Relaxed structures from a DFT study of As on Ga's site in GaAs (F-43m)

They can include metastable forms, forms that only their symmetry keeps from distorting, and reference structures, such as a clean host or a free molecule. Many lattices were held, and may come from another functional. Learned potentials proposed many of the starting structures, and made any amorphous part.

A supercell with the defect (109 As and 107 Ga atoms, charge +2), relaxed in r2SCAN:
216
Lattice="0 0 -17.0037 17.0042 0 0 0 -17.0043 0" pbc="T T T"
Ga 11.337 -11.337 -16.997
Ga 8.502 -8.502 -17.001
Ga 5.667 -5.667 -16.996
Ga 14.142 -14.142 -16.947
Ga 2.862 -2.862 -16.941
As 1.432 -15.577 -15.571
As 7.089 -15.586 -15.585
As 12.731 -15.584 -15.584
As 4.243 -12.762 -15.582
As 9.916 -12.751 -15.587
As 15.584 -12.732 -15.584
As 1.418 -9.916 -15.585
As 7.082 -9.922 -15.587
As 12.751 -9.916 -15.587
As 4.254 -7.089 -15.586
As 9.922 -7.082 -15.587
As 15.586 -7.09 -15.585
As 1.422 -4.277 -15.581
As 7.089 -4.254 -15.586
As 12.762 -4.243 -15.582
As 4.277 -1.422 -15.581
As 9.915 -1.418 -15.585
As 15.577 -1.432 -15.571
Ga 5.675 -14.172 -14.171
Ga 11.32 -14.156 -14.155
Ga 2.833 -11.331 -14.171
Ga 8.5 -11.333 -14.167
Ga 14.156 -11.32 -14.155
Ga 0.001 -8.503 -14.165
Ga 5.672 -8.505 -14.167
Ga 11.333 -8.5 -14.167
Ga 2.851 -5.688 -14.152
Ga 8.505 -5.672 -14.167
Ga 14.172 -5.675 -14.171
Ga 5.687 -2.851 -14.152
Ga 11.331 -2.833 -14.171
Ga 8.503 -0.001 -14.165
Ga 14.145 -16.947 -14.144
Ga 16.946 -14.145 -14.143
Ga 0.062 -2.862 -14.141
Ga 2.862 -0.062 -14.142
As 4.243 -15.583 -12.761
As 9.917 -15.588 -12.75
As 1.422 -12.762 -12.761
As 7.084 -12.754 -12.753
As 4.251 -9.921 -12.753
As 9.918 -9.918 -12.753
As 15.587 -9.917 -12.75
As 7.087 -7.087 -12.752
As 12.754 -7.084 -12.753
As 9.921 -4.251 -12.753
As 15.582 -4.243 -12.761
As 12.762 -1.422 -12.761
As 15.584 -15.584 -12.731
As 12.749 -12.749 -12.749
As 1.417 -7.089 -12.75
As 4.256 -4.256 -12.748
As 1.422 -1.422 -12.727
As 7.089 -1.417 -12.75
Ga 11.338 -17 -11.337
Ga 2.832 -14.172 -11.329
Ga 8.5 -14.169 -11.332
Ga 14.156 -14.156 -11.319
Ga 5.669 -11.336 -11.334
Ga 11.331 -11.331 -11.33
Ga 17 -11.338 -11.337
Ga 2.837 -8.506 -11.331
Ga 8.503 -8.503 -11.333
Ga 14.169 -8.501 -11.332
Ga 0.007 -5.667 -11.336
Ga 5.675 -5.675 -11.329
Ga 11.336 -5.67 -11.334
Ga 2.851 -2.851 -11.316
Ga 8.505 -2.837 -11.331
Ga 14.172 -2.833 -11.329
Ga 0 -0.001 -11.314
Ga 5.667 -0.007 -11.337
As 1.418 -15.586 -9.914
As 7.082 -15.588 -9.922
As 12.75 -15.587 -9.916
As 4.25 -12.754 -9.92
As 9.917 -12.753 -9.918
As 15.587 -12.751 -9.916
As 1.416 -9.923 -9.921
As 7.085 -9.919 -9.919
As 12.752 -9.918 -9.918
As 4.252 -7.087 -9.917
As 9.919 -7.085 -9.919
As 15.588 -7.082 -9.922
As 1.417 -4.254 -9.915
As 7.087 -4.252 -9.917
As 12.753 -4.251 -9.92
As 4.254 -1.417 -9.915
As 9.922 -1.416 -9.922
As 15.586 -1.418 -9.914
Ga 0 -14.166 -8.502
Ga 5.671 -14.169 -8.503
Ga 11.333 -14.169 -8.5
Ga 2.836 -11.333 -8.503
Ga 8.502 -11.335 -8.502
Ga 14.169 -11.333 -8.5
Ga 0.002 -8.502 -8.501
Ga 5.671 -8.503 -8.501
Ga 11.335 -8.502 -8.502
Ga 2.837 -5.672 -8.498
Ga 8.503 -5.671 -8.501
Ga 14.169 -5.671 -8.503
Ga 0.001 -2.838 -8.501
Ga 5.672 -2.837 -8.498
Ga 11.333 -2.836 -8.504
Ga 2.838 -0.001 -8.501
Ga 8.502 -0.002 -8.502
Ga 14.166 0 -8.502
As 4.253 -15.587 -7.087
As 9.921 -15.587 -7.083
As 15.585 -15.586 -7.089
As 1.417 -12.751 -7.088
As 7.086 -12.753 -7.086
As 12.752 -12.752 -7.085
As 4.251 -9.918 -7.086
As 9.919 -9.919 -7.085
As 15.587 -9.921 -7.083
As 1.416 -7.082 -7.081
As 7.085 -7.085 -7.085
As 12.752 -7.086 -7.086
As 4.251 -4.251 -7.083
As 9.918 -4.251 -7.086
As 15.587 -4.253 -7.087
As 1.418 -1.418 -7.088
As 7.082 -1.416 -7.081
As 12.751 -1.417 -7.088
Ga 5.666 -17 -5.666
Ga 2.849 -14.156 -5.684
Ga 8.503 -14.169 -5.671
Ga 14.171 -14.171 -5.676
Ga 0.006 -11.337 -5.667
Ga 5.673 -11.331 -5.673
Ga 11.335 -11.335 -5.669
Ga 2.836 -8.5 -5.671
Ga 8.502 -8.502 -5.669
Ga 14.169 -8.504 -5.671
Ga 5.67 -5.67 -5.668
Ga 11.331 -5.673 -5.673
Ga 17 -5.666 -5.666
Ga 2.833 -2.833 -5.673
Ga 8.5 -2.836 -5.671
Ga 14.156 -2.849 -5.684
Ga 0 0 -5.689
Ga 11.337 -0.006 -5.667
As 1.419 -15.584 -4.272
As 7.087 -15.587 -4.253
As 9.919 -12.752 -4.252
As 4.255 -12.749 -4.255
As 1.417 -9.916 -4.253
As 7.086 -9.917 -4.251
As 12.752 -9.919 -4.252
As 4.251 -7.084 -4.25
As 9.917 -7.086 -4.251
As 15.587 -7.087 -4.253
As 7.084 -4.251 -4.25
As 12.749 -4.255 -4.255
As 9.916 -1.417 -4.253
As 15.584 -1.42 -4.272
As 12.759 -15.58 -4.245
As 15.58 -12.759 -4.245
As 1.422 -4.243 -4.242
As 4.243 -1.422 -4.242
Ga 2.86 -16.947 -2.859
Ga 0.056 -14.143 -2.861
Ga 16.946 -2.86 -2.859
Ga 14.143 -0.056 -2.861
Ga 5.685 -14.156 -2.848
Ga 11.328 -14.171 -2.833
Ga 2.849 -11.32 -2.848
Ga 8.503 -11.333 -2.835
Ga 14.171 -11.328 -2.833
Ga 0 -8.502 -2.838
Ga 5.671 -8.5 -2.835
Ga 11.333 -8.504 -2.835
Ga 2.832 -5.675 -2.832
Ga 8.5 -5.671 -2.835
Ga 14.156 -5.685 -2.848
Ga 5.675 -2.832 -2.832
Ga 11.32 -2.849 -2.848
Ga 8.502 0 -2.838
As 4.273 -15.584 -1.42
As 9.914 -15.586 -1.419
As 15.567 -15.567 -1.436
As 7.087 -12.751 -1.417
As 12.759 -12.759 -1.424
As 1.419 -12.732 -1.42
As 4.253 -9.917 -1.417
As 9.921 -9.921 -1.417
As 15.585 -9.914 -1.419
As 1.418 -7.09 -1.418
As 7.082 -7.082 -1.416
As 12.751 -7.088 -1.417
As 9.917 -4.253 -1.417
As 15.584 -4.273 -1.42
As 4.243 -4.243 -1.422
As 1.433 -1.433 -1.427
As 7.089 -1.418 -1.418
As 12.732 -1.42 -1.42
Ga 2.859 -14.145 -0.057
Ga 14.145 -2.859 -0.057
As 17.002 -17.002 -0.002
Ga 8.502 -14.166 0
Ga 0 -11.315 0
Ga 5.666 -11.338 -0.004
Ga 2.838 -8.503 0.001
Ga 14.166 -8.502 0.001
Ga 0 -5.69 0.001
Ga 11.338 -5.666 -0.004
Ga 8.503 -2.838 0.001
Ga 5.689 -0.001 0.001
Ga 11.315 0 0
